Relaxed structures: amorphous SiO2/HfO2 with an oxide layer of 50% Mo and 50% Pa

Each slab has the added oxide between SiO2 below and HfO2 above. Learned potentials melted, quenched and relaxed it. DFT then relaxed only its middle, for up to 12 steps.

A slab (Hf24Mo4O118Pa4Si24), relaxed in r2SCAN:
174
Lattice="10.5 0 0 0 10.5 0 0 0 30" pbc="T T F"
O 4.651 5.591 5.14
O 7.371 4.934 5.168
O 1.428 1.684 5.415
O 9.384 2.866 5.41
O 2.756 3.813 5.376
O 6.246 7.569 5.354
O 9.777 0.232 5.679
Si 6.162 5.963 5.657
O 4.251 1.66 5.842
Si 10.389 1.69 5.983
O 6.855 2.518 6.019
Si 8.045 3.649 5.996
Si 3.29 5.213 5.958
O 2.093 6.323 5.971
O 6.211 10.37 5.981
Si 2.782 2.344 6.064
O 8.3 8.687 6.128
O 0.492 8.458 6.318
Si 6.706 8.83 6.3
Si 5.757 1.38 6.455
Si 9.676 9.382 6.563
Si 1.117 7.121 7.009
O 6.214 5.723 7.262
O 8.59 4.231 7.436
O 3.717 4.89 7.489
O 10.267 6.33 7.495
O 10.495 1.789 7.615
O 2.528 2.356 7.683
O 6.161 8.542 7.797
O 5.701 1.542 8.068
O 9.468 9.701 8.134
O 0.676 4.146 8.3
Si 9.78 4.975 8.261
Si 5.046 5.304 8.294
O 2.06 7.514 8.28
Si 1.121 2.605 8.457
O 5.61 4.037 9.1
O 4.776 6.649 9.154
Si 5.96 7.781 9.204
Si 5.998 2.477 9.334
O 7.581 2.206 9.543
O 9.306 5.537 9.652
O 7.199 6.91 9.723
Si 9.837 9.618 9.711
Si 1.828 7.969 9.829
O 0.929 9.323 9.857
O 1.19 2.17 10.023
O 5.622 8.884 10.336
O 9.412 0.509 10.441
Si 8.624 6.775 10.434
O 9.188 8.293 10.419
O 1.143 6.712 10.623
O 5.209 2.101 10.692
O 3.148 8.307 10.66
Si 8.478 1.798 10.825
O 9.185 3.261 11.159
Si 4.482 8.697 11.462
Si 1.442 2.599 11.578
O 1.467 4.22 11.554
Si 1.639 5.788 11.853
O 8.66 6.053 11.89
O 3.238 5.946 12.022
O 7.553 1.412 12.099
O 2.773 1.789 12.056
O 6.958 4.155 12.214
Si 8.553 4.435 12.155
O 4.207 10.098 12.177
O 4.98 7.619 12.6
Pa 5.791 2.466 12.697
O 0.459 2.244 12.832
Si 3.309 0.61 13.058
O 0.941 6.326 13.224
O 4.489 4.221 13.49
Mo 4.391 6.017 13.482
O 9.322 4.198 13.551
O 4.444 1.357 13.948
O 2.234 10.324 13.962
Si 10.482 3.198 14.069
O 6.743 2.622 14.691
O 1.198 4.148 14.705
O 5.915 6.079 14.711
O 3.196 6.337 14.675
Mo 0.818 6.367 15.133
O 9.876 2.265 15.223
O 9.665 6.311 15.336
O 1.193 8.108 15.487
O 2.287 1.797 15.901
Pa 1.991 10.112 16.079
O 6.623 0.297 16.326
Mo 6.403 1.979 16.317
Pa 2.767 3.657 16.425
Mo 6.01 6.345 16.521
O 6.012 8.011 16.604
O 4.739 2.565 16.767
O 1.431 5.705 16.78
O 3.888 10.151 16.781
O 4.453 5.476 17.058
O 7.51 5.578 17.078
O 0.35 0.414 17.177
Hf 9.829 2.288 17.178
O 7.818 2.649 17.178
O 0.868 3.441 17.476
O 2.975 3.826 18.579
O 2.212 9.215 18.597
O 9.372 3.942 18.754
Hf 0.72 5.218 18.803
O 2.445 1.223 18.945
O 6.111 1.315 18.909
O 9.591 6.454 18.906
O 5.988 6.581 18.909
O 6.114 9.292 18.937
Pa 4.271 10.478 18.878
O 9.422 1.323 19.021
O 6.038 4.075 19.006
O 9.43 9.3 18.994
O 2.491 6.334 19.068
Hf 7.762 5.21 19.179
Hf 4.337 5.253 19.262
Hf 0.671 10.445 19.286
Hf 7.756 10.416 19.42
O 0.872 3.802 20.332
Hf 2.565 2.637 20.418
Hf 2.403 7.807 20.413
Hf 9.527 7.811 20.447
Hf 6.023 2.669 20.466
Hf 9.541 2.737 20.494
Hf 5.988 7.885 20.453
O 4.138 8.975 20.45
O 7.809 3.79 20.735
O 0.76 9.014 20.728
O 4.284 1.243 20.819
O 4.232 3.796 20.755
O 7.757 6.492 20.833
O 7.734 9.008 20.835
O 0.736 1.286 20.901
O 7.75 1.254 20.941
O 0.714 6.492 20.89
O 4.301 6.521 20.915
O 2.508 2.399 22.57
O 6.003 2.397 22.564
O 9.512 2.401 22.562
O 2.509 7.648 22.567
O 6.006 7.649 22.567
O 9.51 7.651 22.564
O 2.507 5.126 22.76
O 6.004 5.127 22.756
O 9.506 5.129 22.757
O 2.509 10.374 22.758
O 6.005 10.377 22.762
O 9.509 10.38 22.758
Hf 7.757 0.994 23.049
Hf 0.756 6.245 23.05
Hf 7.755 6.246 23.05
Hf 0.76 0.997 23.051
Hf 4.256 0.995 23.055
Hf 4.255 6.246 23.051
Hf 6.005 3.66 24.145
Hf 9.506 3.659 24.145
Hf 2.507 8.91 24.149
Hf 9.508 8.912 24.146
Hf 2.506 3.661 24.152
Hf 6.006 8.909 24.15
O 0.757 2.371 24.522
O 4.258 2.372 24.524
O 7.758 2.37 24.515
O 0.757 7.622 24.518
O 4.256 7.621 24.522
O 7.758 7.621 24.518
O 0.754 4.812 24.575
O 4.256 4.813 24.578
O 7.753 4.81 24.571
O 0.757 10.064 24.576
O 4.255 10.062 24.582
O 7.757 10.062 24.575

A slab (Hf24Mo4O118Pa4Si24), relaxed in r2SCAN:
174
Lattice="10.5 0 0 0 10.5 0 0 0 31" pbc="T T F"
O 0.847 8.879 5.447
O 0.932 1.259 5.663
O 0.265 6.257 5.774
O 2.784 7.264 5.789
Si 1.23 7.497 6.217
Si 0.783 10.255 6.298
O 1.045 3.868 6.368
O 8.918 4.305 6.436
O 5.348 8.243 6.399
O 4.71 5.647 6.527
Si 4.135 7.156 6.646
Si 10.377 4.962 6.681
Si 1.398 2.364 6.792
O 9.794 10.191 6.894
O 8.168 1.87 7.018
O 2.973 2.084 7.093
O 4.761 0.127 7.184
O 6.418 3.913 7.214
O 2.071 10.156 7.316
Si 7.937 3.423 7.391
O 7.31 9.97 7.399
Si 5.804 9.42 7.467
Si 8.584 0.428 7.641
Si 3.33 0.616 7.723
Si 5.347 4.935 7.843
O 1.03 7.616 7.847
O 0.608 2.029 8.173
O 10.328 5.417 8.243
O 3.703 7.353 8.205
O 4.253 4.157 8.752
O 5.888 6.121 8.865
O 8.192 3.64 8.964
Si 0.256 6.779 9.012
O 5.713 8.797 8.971
O 9.165 0.664 9.163
O 3.46 0.611 9.33
Si 4.938 7.411 9.262
Si 10.481 1.526 9.582
O 9.671 7.688 9.829
O 1.309 6.2 10.117
O 2.147 3.526 10.174
Si 3.794 3.751 10.232
O 1.046 0.615 10.345
Si 2.523 0.018 10.533
Si 8.501 3.436 10.529
O 9.941 2.684 10.584
O 2.458 8.865 10.683
O 4.765 7.448 10.815
O 4.727 2.649 10.922
Si 1.926 4.985 10.948
O 7.701 9.195 11.031
O 3.567 5.097 11.168
Si 9.096 8.358 11.226
O 7.335 2.596 11.261
O 8.591 4.864 11.29
Si 5.926 2.159 11.909
O 3.089 0.173 12.05
O 5.991 0.55 12.02
O 10.018 9.322 12.138
O 1.096 4.87 12.308
O 6.345 5.95 12.34
Si 5.311 7.171 12.293
O 8.732 7.173 12.315
Si 6.918 9.765 12.359
Si 7.976 5.745 12.516
Mo 2.887 8.741 12.58
O 5.923 8.565 12.844
O 3.831 7.161 13.001
O 1.405 8.24 13.167
O 5.7 2.878 13.359
O 7.928 10.079 13.582
Si 1.047 4.974 13.89
O 8.235 5.148 13.975
O 2.515 2.16 14.063
O 3.378 9.556 14.196
Pa 9.717 9.219 14.337
O 0.186 3.656 14.415
O 0.247 6.245 14.509
O 0.217 0.679 14.735
O 2.392 5.133 14.743
Mo 1.151 2.188 15.04
Mo 5.503 3.645 15.065
O 5.294 5.362 15.138
O 8.728 7.748 15.191
Hf 8.987 5.782 15.748
O 1.372 8.698 15.701
Si 2.96 9.159 15.737
O 4.22 2.923 16.045
O 6.905 3.332 16.016
Hf 1.744 6.594 16.049
O 3.611 7.665 16.126
O 8.649 10.091 16.45
O 3.489 10.383 16.584
O 1.661 2.436 16.704
O 7.33 5.89 16.828
O 9.195 4.1 17.054
O 0 6.486 17.061
O 6.441 8.644 17.2
Pa 5.484 6.765 17.379
O 2.173 5.253 17.494
O 7.071 1.321 17.779
Hf 3.184 3.509 17.808
O 4.934 4.732 17.831
Mo 7.513 10.143 17.772
Pa 7.667 3.938 18.352
O 2.526 8.756 18.521
Hf 3.68 10.404 18.589
Hf 0.527 5.48 18.845
O 3.337 1.843 18.983
O 6.635 5.98 19.25
O 4.239 6.848 19.242
O 8.549 9.824 19.19
O 5.57 10.026 19.153
O 0.453 3.586 19.308
O 9.047 5.568 19.334
O 5.866 3.252 19.706
O 3.182 4.224 19.732
O 8.296 2.808 20.116
Hf 5.003 5.107 20.154
O 1.307 6.677 20.156
Hf 2.849 7.92 20.273
O 3.374 9.945 20.546
Hf 3.271 2.592 21.047
Hf 10.223 2.858 21.01
O 7.043 8.407 21.121
Pa 8.2 6.379 21.177
Hf 5.373 9.754 21.169
O 1.498 2.07 21.275
Hf 8.605 9.834 21.287
O 7.032 0.621 21.392
Hf 6.622 2.628 21.508
O 6.87 4.808 21.516
O 9.671 0.967 21.738
O 4.763 1.332 21.709
O 4.429 7.988 21.709
O 9.543 8.02 21.697
O 4.49 4.131 21.827
O 9.705 4.629 21.8
O 3.093 2.783 23.41
O 8.34 2.781 23.407
O 3.088 6.275 23.413
O 8.337 6.275 23.414
O 3.091 9.774 23.414
O 8.339 9.772 23.412
O 0.365 2.777 23.607
O 5.616 2.776 23.602
O 0.363 6.276 23.616
O 5.614 6.275 23.61
O 0.365 9.774 23.61
O 5.615 9.775 23.607
Hf 4.503 1.026 23.896
Hf 9.753 1.026 23.894
Hf 4.499 4.525 23.895
Hf 9.75 4.526 23.899
Hf 4.5 8.023 23.897
Hf 9.75 8.025 23.903
Hf 1.837 2.776 24.994
Hf 7.087 2.776 24.991
Hf 1.836 6.274 24.999
Hf 7.085 6.274 24.997
Hf 1.836 9.774 24.998
Hf 7.085 9.774 24.995
O 0.69 1.026 25.421
O 3.131 1.028 25.366
O 5.94 1.027 25.42
O 8.379 1.028 25.361
O 0.688 4.524 25.426
O 3.128 4.525 25.369
O 5.938 4.524 25.42
O 8.379 4.524 25.371
O 0.687 8.027 25.43
O 3.127 8.025 25.367
O 5.937 8.026 25.423
O 8.377 8.025 25.373
